Relaxed surfaces of LaP5 (P21/m)

Miller indices refer to the conventional cell with roughly a = 5.6 Å, b = 9.7 Å, c = 10.1 Å, beta = 104.0°. A slab's termination, or an adsorbate's site, needn't be the most stable one. Unless it was free, the lattice is the bulk crystal's, which may come from another functional.

A (001) slab (8 La and 40 P atoms), relaxed in r2SCAN:
48
Lattice="5.5743 0 0 0 9.7073 0 0 0 34.9767" pbc="T T F"
La 5.298 7.28 9.066
P 4.759 0.481 9.408
P 4.759 4.373 9.408
P 2.484 7.28 9.509
P 2.628 0.838 9.689
P 2.628 4.016 9.689
P 1.992 5.686 10.979
P 1.992 8.875 10.979
P 2.317 2.427 11.188
P 5.42 5.361 11.285
P 5.42 9.2 11.285
La 5.064 2.427 12.263
La 3.651 7.28 13.049
P 3.305 0.432 14.004
P 3.305 4.422 14.004
P 0.865 7.28 14.183
P 1.247 0.913 14.478
P 1.247 3.941 14.478
P 0.505 5.664 15.65
P 0.505 8.897 15.65
P 3.985 5.196 15.96
P 3.985 9.365 15.96
P 1.152 2.427 16.086
La 3.924 2.427 17.412
La 2.287 7.28 17.565
P 5.059 7.28 18.891
P 2.226 0.342 19.016
P 2.226 4.512 19.016
P 0.132 0.811 19.327
P 0.132 4.043 19.327
P 4.964 5.767 20.499
P 4.964 8.794 20.499
P 5.345 2.427 20.794
P 2.906 5.285 20.973
P 2.906 9.276 20.973
La 2.559 2.427 21.928
La 1.147 7.28 22.714
P 0.791 0.508 23.692
P 0.791 4.346 23.692
P 3.894 7.28 23.788
P 4.219 0.832 23.998
P 4.219 4.021 23.998
P 3.583 5.692 25.287
P 3.583 8.869 25.287
P 3.727 2.427 25.468
P 1.452 5.335 25.568
P 1.452 9.226 25.568
La 0.913 2.427 25.911

A (001) slab (8 La and 40 P atoms), relaxed in r2SCAN with the first 26 atoms held:
48
Lattice="5.5743 0 0 0 9.7073 0 0 0 34.5644" pbc="T T F"
La 3.934 2.427 12.372
La 2.277 7.28 12.473
P 5.046 7.28 13.826
P 2.241 0.329 13.957
P 2.241 4.525 13.957
P 0.157 0.823 14.28
P 0.157 4.031 14.28
P 4.97 5.759 15.429
P 4.97 8.802 15.429
P 5.393 2.427 15.767
P 2.932 5.249 15.928
P 2.932 9.312 15.928
La 2.6 2.427 17.025
La 1.143 7.28 17.539
P 0.81 0.395 18.636
P 0.81 4.459 18.636
P 3.924 7.28 18.797
P 4.346 0.905 19.135
P 4.346 3.948 19.135
P 3.585 5.676 20.284
P 3.585 8.885 20.284
P 1.502 5.183 20.608
P 1.502 9.378 20.608
P 4.27 2.427 20.738
La 1.465 2.427 22.091
La 5.382 7.28 22.193
La 3.953 7.28 8.71
P 3.293 0.405 8.901
P 3.293 4.449 8.901
P 1.232 0.871 9.349
P 1.232 3.983 9.349
P 1.155 7.28 9.372
P 0.541 5.587 10.694
P 0.541 8.974 10.694
P 1.178 2.427 10.92
P 3.97 5.223 10.863
P 3.97 9.338 10.863
P 2.564 7.28 23.644
P 5.346 0.369 23.701
P 5.346 4.484 23.701
P 3.201 0.734 23.87
P 3.201 4.12 23.87
P 2.587 2.427 25.192
P 2.51 5.724 25.216
P 2.51 8.837 25.216
P 0.449 5.258 25.663
P 0.449 9.303 25.663
La 5.363 2.427 25.854

A (011) slab (8 La and 40 P atoms), relaxed in r2SCAN:
48
Lattice="5.5743 0 0 2.4689 13.7365 0 0 0 28.0387" pbc="T T F"
P 3.523 9.291 7.844
P 3.846 11.412 7.959
P 5.953 12.107 7.983
La 6.234 9.131 8.739
P 2.179 3.684 8.947
P 5.654 3.8 9.01
P 5.048 5.839 9.114
P 2.823 5.765 9.177
La 3.945 1.071 9.54
P 1.147 0.453 9.949
P 3.244 12.01 10.027
P 6.636 11.76 10.065
P 2.457 8.325 11.207
P 2.405 6.121 11.343
P 4.515 9 11.267
P 3.485 2.72 12.034
P 0.703 0.654 12.112
La 5.173 5.289 12.208
P 1.364 2.73 12.531
P 4.159 0.702 12.633
La 4.863 11.734 12.562
P 5.197 8.204 13.22
P 1.732 8.716 13.282
P 2.061 10.912 13.324
P 1.045 2.791 14.715
P 1.373 4.987 14.757
P 3.483 5.499 14.819
P 4.521 13.001 15.406
La 3.817 1.969 15.477
P 7.315 10.973 15.508
La 3.506 8.414 15.831
P 2.402 13.049 15.927
P 5.194 10.983 16.005
P 6.274 7.582 16.696
P 4.165 4.703 16.772
P 6.222 5.378 16.831
P 5.436 1.693 18.012
P 2.044 1.943 17.973
P 7.533 13.251 18.09
La 4.734 12.632 18.499
P 3.632 7.864 18.925
P 5.856 7.938 18.862
P 3.026 9.903 19.029
P 6.501 10.019 19.091
La 2.446 4.572 19.3
P 2.727 1.596 20.056
P 4.834 2.291 20.079
P 5.157 4.412 20.194

A (012) slab (12 La and 60 P atoms), relaxed in r2SCAN with the first 26 atoms held:
72
Lattice="5.5743 0 0 2.4689 21.7114 0 0 0 28.4279" pbc="T T F"
P 5.401 11.804 11.917
P 3.279 6.252 12.165
P 4.709 16.968 12.297
P 1.241 6.485 12.84
P 2.626 17.265 12.807
P 6.054 4.425 13.094
P 1.864 15.205 13.062
P 3.97 4.722 13.605
P 5.401 15.438 13.736
P 3.279 9.886 13.985
La 2.277 2.137 14.083
P 1.241 9.206 14.202
P 2.626 20.134 14.243
P 4.709 20.72 14.175
La 3.611 12.9 14.267
P 2.287 18.034 14.855
P 1.165 7.128 14.955
P 5.046 1.531 15.292
P 6.392 12.337 15.392
P 6.054 10.237 16.004
La 5.068 17.47 15.98
P 7.439 21.164 16.045
P 3.97 9.651 16.072
La 3.934 6.522 16.164
P 5.401 20.485 16.262
P 3.279 14.932 16.511
P 4.947 8.158 8.538
P 2.728 8.141 8.618
P 6.293 19.015 8.744
P 4.073 18.989 8.799
P 2.059 6.107 9.058
P 5.536 6.218 9.109
P 3.405 16.946 9.184
P 6.879 17.048 9.228
P 3.231 1.144 9.615
P 1.189 0.464 9.801
P 4.725 11.768 9.801
P 2.606 11.268 9.882
La 3.82 3.941 10.438
La 5.144 14.697 10.441
P 2.292 9.178 10.552
P 3.636 20.125 10.672
P 2.336 14.294 11.096
P 1.033 3.464 11.171
La 5.035 8.811 11.591
P 3.917 1.025 11.717
P 0.5 1.374 11.722
P 1.961 12.219 11.784
La 6.383 19.596 11.783
P 2.2 3.967 16.749
P 6.744 15.128 17.046
P 5.645 4.21 17.102
P 4.934 2.136 17.449
P 6.081 13.053 17.459
P 3.953 13.307 17.914
P 2.87 2.382 18.152
P 3.275 18.432 18.256
P 2.128 7.596 18.369
P 6.689 18.121 18.427
P 5.544 7.321 18.521
La 2.363 10.622 18.482
La 3.707 21.407 18.627
P 5.051 5.176 19.028
P 6.236 16.011 19.025
P 5.123 10.466 19.52
La 3.419 15.842 19.474
La 2.248 4.996 19.597
P 6.437 21.293 19.645
P 6.096 19.263 20.247
P 4.898 8.474 20.317
P 3.978 18.652 20.357
P 2.813 7.799 20.467

A (10-2) slab (12 La and 60 P atoms), relaxed in r2SCAN with the first 32 atoms held:
72
Lattice="9.7073 0 0 0 13.0307 0 0 0 29.1564" pbc="T T F"
P 5.759 7.198 11.887
P 8.802 7.198 11.887
P 2.427 1.374 11.987
P 2.427 7.731 11.978
P 7.28 6.052 13.012
P 7.28 12.726 13.021
P 0.905 0.229 13.111
P 3.948 0.229 13.111
La 2.427 4.227 13.151
P 0.823 6.847 13.221
P 4.031 6.847 13.221
La 2.427 10.522 13.214
P 5.183 3.145 14.166
P 9.378 3.145 14.166
P 5.249 9.926 14.193
P 9.312 9.926 14.193
P 0.395 1.214 14.964
P 4.459 1.214 14.964
P 0.329 7.994 14.99
P 4.525 7.994 14.99
La 7.28 0.617 15.942
P 5.676 4.292 15.936
P 8.885 4.292 15.936
La 7.28 6.912 16.005
P 5.759 10.911 16.045
P 8.802 10.911 16.045
P 2.427 5.087 16.144
P 2.427 11.444 16.135
P 7.28 3.408 17.179
P 7.28 9.765 17.17
P 0.905 3.942 17.269
P 3.948 3.942 17.269
P 2.427 10.583 7.39
P 2.427 3.991 7.457
P 1.287 9.466 8.902
P 3.566 9.466 8.902
P 1.285 3.032 9.068
P 3.569 3.032 9.068
La 2.427 6.247 9.376
La 2.427 12.624 9.499
P 5.311 6.172 10.02
P 9.25 6.172 10.02
P 5.422 12.269 9.969
P 9.139 12.269 9.969
P 0.488 4.296 10.78
P 4.366 4.296 10.78
P 0.632 10.573 10.75
P 4.222 10.573 10.75
La 7.28 10.134 11.624
P 5.684 0.516 11.736
P 8.877 0.516 11.736
La 7.28 3.246 11.849
La 2.427 7.893 17.307
P 0.83 10.623 17.42
P 4.024 10.623 17.42
La 2.427 1.005 17.533
P 5.485 0.566 18.406
P 9.075 0.566 18.406
P 5.342 6.844 18.377
P 9.219 6.844 18.377
P 0.457 4.968 19.137
P 4.396 4.968 19.137
P 0.568 11.901 19.187
P 4.286 11.901 19.187
La 7.28 11.546 19.657
La 7.28 4.892 19.781
P 6.138 8.107 20.089
P 8.423 8.107 20.089
P 6.141 1.673 20.254
P 8.42 1.673 20.254
P 7.28 7.148 21.7
P 7.28 0.556 21.766
